Relaxed crystal structures

BiSb (Imm2), relaxed in r2SCAN+rVV10:
{"group": "Imm2", "cell": {"a": 6.33, "b": 4.401, "c": 4.743}, "sites": [["Bi", "2a", 0, 0, 0], ["Sb", "2b", 0, 0.5, 0.4198]]}

BiSb (P4/mmm), relaxed in r2SCAN+rVV10:
{"group": "P4/mmm", "cell": {"a": 4.468, "c": 3.16}, "sites": [["Bi", "1a", 0, 0, 0], ["Sb", "1c", 0.5, 0.5, 0]]}

BiSb (Pmma), relaxed in r2SCAN+rVV10:
{"group": "Pmma", "cell": {"a": 6.336, "b": 4.392, "c": 4.758}, "sites": [["Bi", "2e", 0.25, 0, 0.0464], ["Sb", "2f", 0.25, 0.5, 0.4647]]}

BiSb (I4mm), relaxed in r2SCAN+rVV10:
{"group": "I4mm", "cell": {"a": 4.472, "c": 6.525}, "sites": [["Bi", "2a", 0, 0, 0], ["Sb", "2a", 0, 0, 0.4484]]}
